Relaxed structures: R-3m RbYS2(10-14) on P-4m2 AlInAs2(100) [zincblende (110)]

2 cells of RbYS2(10-14) on 3 of AlInAs2(100), with [1-210] along [010]; the film is strained by +2.3% and −1.0% in the plane and +0.1% along its normal. The learned potential PET-MAD placed the film on the substrate, for up to three pairs of terminations. DFT then relaxed up to 6 Å on each side of the interface, with the rest of the substrate held and the rest of the film rigid, and the same atoms of each slab alone.

The interface (18 Al, 36 As, 18 In, 14 Rb, 28 S and 14 Y atoms), relaxed in r2SCAN+rVV10:
128
Lattice="4.1398 0 0 0 17.6946 0 0 0 57.6" pbc="T T F"
As 2.068 4.077 6.829
As 2.068 9.975 6.829
As 2.068 15.873 6.829
In 4.138 5.458 7.484
In 4.138 11.357 7.484
In 4.138 17.255 7.484
Al 2.072 2.947 9.011
Al 2.072 8.846 9.011
Al 2.072 14.744 9.011
As 0.001 1.599 9.075
As 0.001 7.498 9.075
As 0.001 13.396 9.075
As 2.074 4.267 11.132
As 2.074 10.165 11.132
As 2.074 16.063 11.132
In 0.004 5.884 11.171
In 0.004 11.782 11.171
In 0.004 17.68 11.171
As 0 1.601 13.216
Al 2.07 2.949 13.216
As 0 7.499 13.216
Al 2.07 8.847 13.216
As 0 13.397 13.216
Al 2.07 14.745 13.216
In 0 0 15.286
As 2.07 4.297 15.286
In 0 5.898 15.286
As 2.07 10.195 15.286
In 0 11.796 15.286
As 2.07 16.094 15.286
As 0 1.601 17.356
Al 2.07 2.949 17.356
As 0 7.499 17.356
Al 2.07 8.847 17.356
As 0 13.397 17.356
Al 2.07 14.745 17.356
In 0 0 19.426
As 2.07 4.297 19.426
In 0 5.898 19.426
As 2.07 10.195 19.426
In 0 11.796 19.426
As 2.07 16.094 19.426
As 0 1.601 21.496
Al 2.07 2.949 21.496
As 0 7.499 21.496
Al 2.07 8.847 21.496
As 0 13.397 21.496
Al 2.07 14.745 21.496
In 0 0 23.566
As 2.07 4.297 23.566
In 0 5.898 23.566
As 2.07 10.195 23.566
In 0 11.796 23.566
As 2.07 16.094 23.566
Al 2.067 14.647 25.496
As 4.136 1.693 25.584
Al 2.067 8.828 25.649
As 4.137 13.356 25.631
Al 2.067 3.04 25.746
As 4.137 7.426 25.726
As 2.065 16.122 27.405
In 4.135 17.66 27.497
As 2.064 10.31 27.642
In 4.134 11.867 27.802
In 4.136 5.864 27.9
As 2.066 4.186 28.022
Al 2.062 14.566 29.191
Al 2.062 8.98 29.689
As 4.133 1.065 29.781
As 4.132 7.641 29.837
Al 2.063 2.326 29.904
As 4.132 13.495 29.946
S 2.061 10.304 31.577
Rb 4.132 4.904 31.832
S 2.062 2.482 32.257
Y 4.132 0.506 32.637
Y 4.13 8.725 32.555
Rb 2.061 13.35 32.65
S 2.062 16.482 32.798
S 2.061 7.025 33.028
S 4.129 9.312 35.241
S 4.131 0.52 35.367
Rb 2.06 3.176 35.475
Y 2.06 7.401 35.632
Y 2.061 16.354 35.551
Rb 2.058 11.8 35.714
S 4.13 14.448 35.728
S 4.13 5.618 35.88
S 2.061 7.52 38.342
S 2.061 16.368 38.342
Rb 4.13 1.246 38.574
Y 4.13 5.672 38.571
Rb 4.13 10.094 38.574
Y 4.13 14.519 38.571
S 2.059 3.821 38.805
S 2.059 12.668 38.805
S 4.13 5.705 41.332
S 4.13 14.553 41.332
Y 2.06 3.857 41.561
Rb 2.06 8.279 41.564
Y 2.06 12.704 41.561
Rb 2.06 17.126 41.564
S 4.128 2.006 41.795
S 4.128 10.853 41.795
S 2.061 3.89 44.322
S 2.061 12.738 44.322
Y 4.13 2.042 44.551
Rb 4.13 6.464 44.554
Y 4.13 10.889 44.551
Rb 4.13 15.311 44.554
S 2.059 0.191 44.786
S 2.059 9.038 44.786
S 4.13 2.087 47.334
S 4.13 10.934 47.334
Y 2.059 0.271 47.554
Rb 2.061 4.619 47.559
Y 2.059 9.119 47.554
Rb 2.061 13.466 47.559
S 4.128 7.231 47.671
S 4.128 16.078 47.671
S 2.061 0.182 50.303
Y 4.127 7.133 50.3
S 2.061 9.029 50.303
Y 4.127 15.981 50.3
S 2.059 5.439 50.732
S 2.059 14.287 50.732
Rb 4.133 2.777 50.775
Rb 4.133 11.625 50.775

The strained slab of R-3m RbYS2(10-14) alone (14 Rb, 28 S and 14 Y atoms), relaxed in r2SCAN+rVV10:
56
Lattice="4.1398 0 0 0 17.6946 0 0 0 32" pbc="T T F"
S 2.06 2.271 6.84
Rb 4.132 4.937 6.792
S 2.06 11.119 6.841
Rb 4.132 13.784 6.789
Y 4.129 0.571 7.269
S 2.06 7.532 7.263
Y 4.13 9.419 7.27
S 2.06 16.378 7.263
S 4.129 0.483 9.894
S 4.13 9.33 9.895
Rb 2.06 3.094 10.02
Y 2.06 7.445 10.017
Rb 2.059 11.943 10.019
Y 2.06 16.292 10.017
S 4.13 5.631 10.228
S 4.129 14.479 10.228
S 2.059 7.528 12.781
S 2.059 16.375 12.781
Rb 4.128 1.254 13.014
Y 4.128 5.679 13.011
Rb 4.128 10.101 13.014
Y 4.128 14.527 13.011
S 2.057 3.829 13.245
S 2.057 12.676 13.245
S 4.129 5.713 15.772
S 4.129 14.56 15.772
Y 2.058 3.864 16.001
Rb 2.058 8.286 16.004
Y 2.058 12.712 16.001
Rb 2.058 17.133 16.004
S 4.127 2.014 16.235
S 4.127 10.861 16.235
S 2.059 3.898 18.762
S 2.059 12.745 18.762
Y 4.128 2.049 18.991
Rb 4.128 6.471 18.994
Y 4.128 10.897 18.991
Rb 4.128 15.318 18.994
S 2.057 0.198 19.225
S 2.057 9.046 19.225
S 4.129 2.094 21.773
S 4.129 10.941 21.773
Y 2.057 0.279 21.993
Rb 2.06 4.626 21.999
Y 2.057 9.126 21.993
Rb 2.06 13.473 21.999
S 4.126 7.238 22.111
S 4.126 16.085 22.111
S 2.059 0.189 24.743
Y 4.125 7.141 24.739
S 2.059 9.037 24.743
Y 4.125 15.988 24.739
Rb 4.132 2.785 25.215
S 2.058 5.447 25.172
Rb 4.132 11.632 25.215
S 2.058 14.294 25.172

The interface (18 Al, 36 As, 18 In, 14 Rb, 28 S and 14 Y atoms), relaxed in r2SCAN+rVV10:
128
Lattice="4.1398 0 0 0 17.6946 0 0 0 57.6" pbc="T T F"
As 4.136 1.471 6.742
As 4.136 7.369 6.742
As 4.136 13.268 6.742
Al 2.066 2.555 7.485
Al 2.066 8.454 7.485
Al 2.066 14.352 7.485
In 0.002 0.035 8.974
In 0.002 5.933 8.974
In 0.002 11.831 8.974
As 2.07 4.321 9.153
As 2.07 10.22 9.153
As 2.07 16.118 9.153
As 0 1.577 11.139
As 0 7.475 11.139
As 0 13.373 11.139
Al 2.07 2.933 11.195
Al 2.07 8.831 11.195
Al 2.07 14.729 11.195
In 0 0 13.238
As 2.07 4.297 13.238
In 0 5.898 13.238
As 2.07 10.195 13.238
In 0 11.796 13.238
As 2.07 16.094 13.238
As 0 1.601 15.308
Al 2.07 2.949 15.308
As 0 7.499 15.308
Al 2.07 8.847 15.308
As 0 13.397 15.308
Al 2.07 14.745 15.308
In 0 0 17.378
As 2.07 4.297 17.378
In 0 5.898 17.378
As 2.07 10.195 17.378
In 0 11.796 17.378
As 2.07 16.094 17.378
As 0 1.601 19.447
Al 2.07 2.949 19.447
As 0 7.499 19.447
Al 2.07 8.847 19.447
As 0 13.397 19.447
Al 2.07 14.745 19.447
In 0 0 21.517
As 2.07 4.297 21.517
In 0 5.898 21.517
As 2.07 10.195 21.517
In 0 11.796 21.517
As 2.07 16.094 21.517
As 0 1.601 23.587
Al 2.07 2.949 23.587
As 0 7.499 23.587
Al 2.07 8.847 23.587
As 0 13.397 23.587
Al 2.07 14.745 23.587
As 2.069 10.203 25.574
In 4.139 11.744 25.561
As 2.068 16.214 25.595
As 2.07 4.212 25.736
In 0 5.844 25.668
In 4.138 0.14 25.803
As 4.136 13.424 27.537
Al 2.065 14.726 27.52
As 0.001 7.566 27.649
Al 2.072 8.883 27.623
Al 2.064 3.029 27.973
As 4.134 1.578 28.098
In 0.009 11.539 29.254
As 2.08 10.103 29.718
As 2.059 15.609 29.734
In 4.129 6.084 29.778
In 4.129 17.132 29.814
As 2.06 4.485 29.956
S 4.125 7.457 32.02
Rb 2.055 1.75 32.235
S 4.123 16.908 32.486
Y 2.055 5.73 32.719
Y 2.049 14.988 32.68
Rb 2.004 10.412 32.819
S 4.116 13.138 32.829
S 4.125 4.005 33.093
S 2.054 6.125 35.41
S 2.05 14.978 35.406
Rb 4.123 8.647 35.623
Y 4.119 13.14 35.646
Rb 4.12 17.623 35.643
Y 4.123 4.221 35.726
S 2.052 2.414 35.94
S 2.052 11.28 35.896
S 4.122 4.323 38.433
S 4.122 13.17 38.433
Y 2.051 2.474 38.662
Rb 2.052 6.896 38.665
Y 2.051 11.322 38.662
Rb 2.052 15.743 38.665
S 4.12 0.623 38.896
S 4.12 9.471 38.896
S 2.053 2.508 41.423
S 2.053 11.355 41.423
Y 4.121 0.659 41.652
Rb 4.122 5.081 41.655
Y 4.121 9.507 41.652
Rb 4.122 13.928 41.655
S 2.05 7.656 41.887
S 2.05 16.503 41.887
S 4.122 0.693 44.413
S 4.122 9.54 44.413
Rb 2.052 3.266 44.645
Y 2.051 7.692 44.642
Rb 2.052 12.113 44.645
Y 2.051 16.539 44.642
S 4.12 5.841 44.877
S 4.12 14.688 44.877
S 2.052 7.737 47.425
S 2.052 16.584 47.425
Y 4.121 5.921 47.645
Y 4.121 14.768 47.645
Rb 4.123 1.421 47.651
Rb 4.123 10.268 47.651
S 2.05 4.033 47.762
S 2.05 12.88 47.762
Y 2.049 3.936 50.391
S 4.122 5.831 50.394
Y 2.049 12.783 50.391
S 4.122 14.679 50.394
S 4.121 2.242 50.823
S 4.121 11.089 50.823
Rb 2.055 8.427 50.866
Rb 2.055 17.274 50.866
